Relaxed structures: P212121 As2O5(101) on P21 Te2O5(10-1)

1 cell of As2O5(101) on 2 of Te2O5(10-1), with [010] along [101]; the film is strained by −2.0% and −4.7% in the plane and +2.5% along its normal. The learned potential PET-MAD placed the film on the substrate, for up to three pairs of terminations. DFT then relaxed up to 6 Å on each side of the interface, with the rest of the substrate held and the rest of the film rigid, and the same atoms of each slab alone.

The interface (40 As, 180 O and 32 Te atoms), relaxed in r2SCAN+rVV10:
252
Lattice="0 8.3112 0 -9.3615 0 0 0 0 56" pbc="T T F"
O -5.601 1.357 7.195
O -0.921 1.357 7.195
O -6.053 6.88 7.707
O -1.373 6.88 7.707
Te -4.783 5.398 8.304
Te -0.102 5.398 8.304
Te -5.196 0.156 8.449
Te -0.515 0.156 8.449
O -8.536 7.078 8.749
O -3.856 7.078 8.749
O -7.769 4.603 8.953
O -3.088 4.603 8.953
O -8.544 1.357 9.276
O -3.863 1.357 9.276
O -6.208 0.047 10.055
O -1.527 0.047 10.055
O -6.5 2.749 10.247
O -1.819 2.749 10.247
O -5.422 5.278 10.152
O -0.742 5.278 10.152
Te -7.087 4.508 10.808
Te -2.406 4.508 10.808
Te -7.51 1.221 10.888
Te -2.829 1.221 10.888
O -8.379 8.001 11.531
O -3.698 8.001 11.531
O -8.619 2.595 11.748
O -3.938 2.595 11.748
O -6.311 1.174 12.44
O -1.63 1.174 12.44
O -6.001 4.062 12.592
O -1.32 4.062 12.592
Te -5.186 2.538 13.312
Te -0.505 2.538 13.312
Te -9.352 7.54 13.282
Te -4.672 7.54 13.282
O -8.923 0.985 13.909
O -4.242 0.985 13.909
O -7.709 6.898 13.904
O -3.029 6.898 13.904
O -8.651 3.644 14.279
O -3.97 3.644 14.279
O -6.311 2.309 14.857
O -1.63 2.309 14.857
O -6.583 4.969 15.227
O -1.902 4.969 15.227
O -5.369 7.367 15.232
O -0.688 7.367 15.232
Te -7.526 3.416 15.824
Te -2.845 3.416 15.824
Te -7.012 6.725 15.854
Te -2.331 6.725 15.854
O -8.377 1.897 16.475
O -3.696 1.897 16.475
O -8.637 4.744 16.723
O -3.957 4.744 16.723
O -6.297 3.344 17.342
O -1.616 3.344 17.342
O -6.036 6.191 17.59
O -1.356 6.191 17.59
Te -9.352 1.363 18.211
Te -4.672 1.363 18.211
Te -5.186 4.672 18.24
Te -0.505 4.672 18.24
O -7.709 0.721 18.832
O -3.029 0.721 18.832
O -8.923 3.119 18.838
O -4.242 3.119 18.838
O -8.651 5.778 19.208
O -3.97 5.778 19.208
O -6.311 4.443 19.786
O -1.63 4.443 19.786
O -5.369 1.189 20.161
O -0.688 1.189 20.161
O -6.583 7.102 20.155
O -1.902 7.102 20.155
Te -7.012 0.547 20.782
Te -2.331 0.547 20.782
Te -7.526 5.549 20.753
Te -2.845 5.549 20.753
O -3.688 4.083 21.592
O -8.309 4.152 21.614
O -3.936 6.961 21.556
O -8.629 6.958 21.653
O -6.204 5.582 22.317
O -1.629 5.557 22.339
O -6.04 0.113 22.518
O -1.392 0.137 22.515
Te -5.088 6.925 23.076
Te -0.525 6.923 23.114
Te -4.483 3.703 23.511
O -8.632 0.003 23.871
O -4.063 5.524 23.896
O -3.857 8.184 23.904
Te -9.139 3.716 24.108
O -8.852 5.608 24.051
O -2.865 3.043 24.159
O -6.14 6.865 24.684
O -1.508 6.93 24.754
O -6.236 1.38 24.975
O -7.44 3.735 24.977
Te -7.33 8.247 25.173
O -1.563 1.148 25.538
Te -2.894 8.048 25.543
O -0.694 3.664 25.727
O -4.976 3.805 25.654
O -3.901 1.234 26.276
Te -2.532 2.716 26.259
O -8.292 1.034 26.498
Te -6.465 3.07 26.514
O -3.426 6.763 26.641
O -7.711 7.029 26.554
O -7.197 4.595 27.65
O -0.578 7.652 27.935
As -8.315 8.17 27.863
O -2.023 1.951 28.18
O -9.25 5.346 28.797
O -8.259 1.264 28.876
O -5.223 5.436 29.001
O -7.292 7.234 28.959
O -2.376 5.203 29.128
As -7.472 5.484 29.087
O -2.629 7.608 29.132
As -1.197 6.484 29.205
As -2.496 0.973 29.452
O -6.131 2.414 29.486
O -4.059 1.069 30.049
As -3.944 5.201 30.021
O -3.668 3.517 30.32
As -7.489 1.547 30.454
O -1.243 1.221 30.558
O -7.405 5.46 30.769
O -0.655 6.849 30.765
As -4.973 2.409 30.884
O -8.249 3.02 30.878
O -8.357 0.313 31.336
O -3.874 6.294 31.277
O -6.127 1.149 31.483
O -5.72 3.852 31.641
As -0.677 0.044 31.836
As -7.414 4.107 32.081
O -2.372 8.064 32.349
O -4.056 2.14 32.476
O -9.115 4.556 32.468
O -1.964 5.473 32.847
O -0.683 1.515 32.92
As -3.26 6.684 33.05
O -4.732 7.729 33.138
O -9.31 7.346 33.189
O -7.451 2.792 33.269
O -6.914 5.427 33.267
As -0.409 5.735 33.468
As -4.589 1.043 33.648
O -4.186 5.237 33.573
As -5.65 5.196 34.394
O -6.023 1.103 34.506
As -0.471 1.549 34.581
O -3.311 1.246 34.739
O -2.82 6.949 34.794
O -0.965 3.136 34.93
O -5.469 3.588 34.93
As -6.967 2.553 34.956
O -0.274 5.649 35.134
O -8.252 1.311 35.153
O -7.877 3.965 35.543
O -6.013 6.372 35.519
O -1.084 0.34 35.578
As -2.822 8.294 35.967
As -0.143 4.155 36.241
O -4.484 8.104 36.563
O -6.433 2.241 36.713
O -1.857 4.444 36.731
O -4.067 5.507 36.982
O -2.758 1.486 37.1
As -5.354 6.71 37.239
O -2.081 7.287 37.312
O -6.831 7.744 37.311
O -0.029 2.789 37.373
O -8.97 5.447 37.437
As -2.518 5.687 37.646
As -6.676 1.043 37.834
O -6.272 5.237 37.76
As -7.736 5.196 38.581
O -8.11 1.103 38.693
As -2.557 1.549 38.767
O -5.398 1.246 38.926
O -4.906 6.949 38.981
As -9.054 2.553 39.142
O -3.052 3.136 39.117
O -7.555 3.588 39.117
O -0.977 1.311 39.34
O -2.36 5.649 39.321
O -0.602 3.965 39.73
O -8.1 6.372 39.705
O -3.171 0.34 39.764
As -4.909 8.294 40.153
As -2.23 4.155 40.427
O -6.571 8.104 40.75
O -8.52 2.241 40.899
O -3.944 4.444 40.918
O -6.153 5.507 41.169
O -4.845 1.486 41.287
As -7.441 6.71 41.426
O -4.168 7.287 41.498
O -8.918 7.744 41.498
O -2.115 2.789 41.56
O -1.695 5.447 41.624
As -4.605 5.687 41.832
O -8.358 5.237 41.946
As -8.762 1.043 42.021
As -0.461 5.196 42.767
O -0.835 1.103 42.879
As -4.644 1.549 42.954
O -7.446 1.245 43.056
O -5.106 3.16 43.224
O -7 6.928 43.162
O -0.307 3.592 43.31
As -1.789 2.546 43.35
O -3.073 1.31 43.51
O -4.46 5.67 43.502
O -5.266 0.33 43.924
O -2.704 3.97 43.916
O -0.86 6.285 43.989
As -6.991 8.295 44.302
As -4.332 4.162 44.567
O -8.641 8.05 44.896
O -6.092 4.396 45.004
O -1.344 2.261 45.138
O -7.003 1.468 45.426
O -8.281 5.445 45.529
O -4.399 2.653 45.613
O -6.134 7.217 45.577
As -0.188 6.733 45.683
O -3.894 5.325 45.866
As -6.662 5.66 45.938
O -1.591 7.848 45.854
As -1.359 1.157 46.405
O -1.123 5.404 46.467
As -7.19 1.304 47.102
As -2.703 5.228 47.154
O -2.906 1.079 47.306
O -0.046 1.546 47.339
As -4.089 2.373 47.273
O -2.624 3.499 47.395
O -8.923 7.331 47.448
O -5.467 1.122 47.565
O -6.372 5.411 47.603
O -7.63 7.84 47.608
O -7.404 2.946 47.669
O -3.112 6.177 48.381
O -4.816 3.397 48.516
As -6.459 4.022 48.752

The strained slab of P212121 As2O5(101) alone (40 As and 100 O atoms), relaxed in r2SCAN+rVV10:
140
Lattice="0 8.3112 0 -9.3615 0 0 0 0 34.56" pbc="T T F"
As -7.992 8.181 6.763
O -0.275 7.55 6.974
O -2.018 1.996 7.087
O -7.043 7.106 7.821
O -8.089 1.264 7.908
O -6.811 3.678 7.855
O -8.987 5.282 7.92
O -5.53 3.161 7.995
O -5.027 5.664 8.122
O -2.461 7.644 8.128
O -2.162 5.226 8.196
As -0.985 6.524 8.226
As -2.387 1.063 8.334
As -7.257 5.448 8.371
O -3.968 1.232 9.026
As -3.724 5.3 9.072
O -1.172 1.176 9.597
As -7.799 1.531 9.567
O -3.484 3.672 9.597
As -4.893 2.574 9.786
O -6.169 1.304 9.945
O -8.319 3.087 9.921
O -0.631 6.833 9.866
O -7.45 5.629 10.046
O -3.815 6.365 10.366
O -8.359 0.283 10.527
O -5.802 3.91 10.525
As -0.756 0.027 10.914
As -7.437 4.162 11.17
O -4.243 2.149 11.503
O -2.411 8.108 11.463
O -9.142 4.5 11.626
O -1.992 5.481 11.917
O -0.692 1.521 11.991
As -3.292 6.693 12.109
O -4.771 7.74 12.212
O -7.365 2.774 12.281
O -0.007 7.347 12.284
O -6.946 5.422 12.389
As -0.447 5.732 12.546
O -4.206 5.244 12.643
As -4.61 1.051 12.718
As -5.67 5.203 13.464
O -6.044 1.11 13.576
As -0.491 1.557 13.651
O -3.332 1.254 13.809
O -2.84 6.957 13.864
As -6.988 2.561 14.026
O -0.986 3.143 14
O -5.489 3.596 14
O -8.273 1.319 14.223
O -0.294 5.657 14.204
O -1.105 0.347 14.648
O -7.898 3.973 14.613
O -6.034 6.379 14.589
As -2.843 8.302 15.037
As -0.164 4.163 15.31
O -4.505 8.112 15.633
O -6.454 2.248 15.783
O -1.878 4.452 15.801
O -4.088 5.514 16.052
O -2.779 1.493 16.17
As -5.375 6.718 16.309
O -0.05 2.796 16.443
O -2.102 7.295 16.381
O -6.852 7.752 16.381
O -8.991 5.455 16.507
As -2.539 5.695 16.716
O -6.293 5.244 16.83
As -6.697 1.051 16.904
As -7.757 5.203 17.65
O -8.13 1.11 17.763
As -2.578 1.557 17.837
O -5.418 1.254 17.996
O -4.927 6.957 18.051
As -9.074 2.561 18.212
O -3.073 3.143 18.187
O -7.576 3.596 18.187
O -0.998 1.319 18.41
O -2.381 5.657 18.391
O -3.191 0.347 18.834
O -0.623 3.973 18.8
O -8.12 6.379 18.775
As -4.929 8.302 19.223
As -2.25 4.163 19.497
O -6.591 8.112 19.82
O -8.54 2.248 19.969
O -3.964 4.452 19.988
O -6.174 5.514 20.238
O -4.865 1.493 20.356
As -7.461 6.718 20.496
O -2.136 2.796 20.63
O -4.188 7.295 20.568
O -8.938 7.752 20.568
O -1.715 5.455 20.693
As -4.625 5.695 20.902
O -8.379 5.244 21.016
As -8.783 1.051 21.091
As -0.482 5.203 21.837
O -0.855 1.11 21.949
As -4.664 1.557 22.023
O -7.467 1.253 22.126
O -7.02 6.936 22.232
O -5.127 3.168 22.294
As -1.809 2.553 22.42
O -0.328 3.599 22.38
O -3.093 1.317 22.579
O -4.481 5.677 22.572
O -5.286 0.337 22.994
O -2.725 3.978 22.986
O -0.88 6.292 23.059
As -7.012 8.303 23.372
As -4.353 4.17 23.637
O -8.662 8.058 23.966
O -6.112 4.404 24.074
O -1.365 2.268 24.208
O -7.024 1.476 24.496
O -8.302 5.453 24.599
O -6.155 7.224 24.647
O -4.42 2.661 24.683
As -0.209 6.74 24.753
O -3.914 5.332 24.936
O -1.611 7.855 24.924
As -6.682 5.667 25.008
As -1.379 1.165 25.475
O -1.143 5.412 25.537
As -7.21 1.311 26.172
As -2.723 5.235 26.224
As -4.109 2.381 26.343
O -2.926 1.086 26.376
O -0.066 1.554 26.409
O -2.645 3.507 26.465
O -8.943 7.339 26.518
O -5.487 1.129 26.635
O -7.425 2.954 26.738
O -6.393 5.419 26.672
O -7.651 7.847 26.678
O -3.133 6.185 27.451
O -4.837 3.404 27.586
As -6.48 4.029 27.822
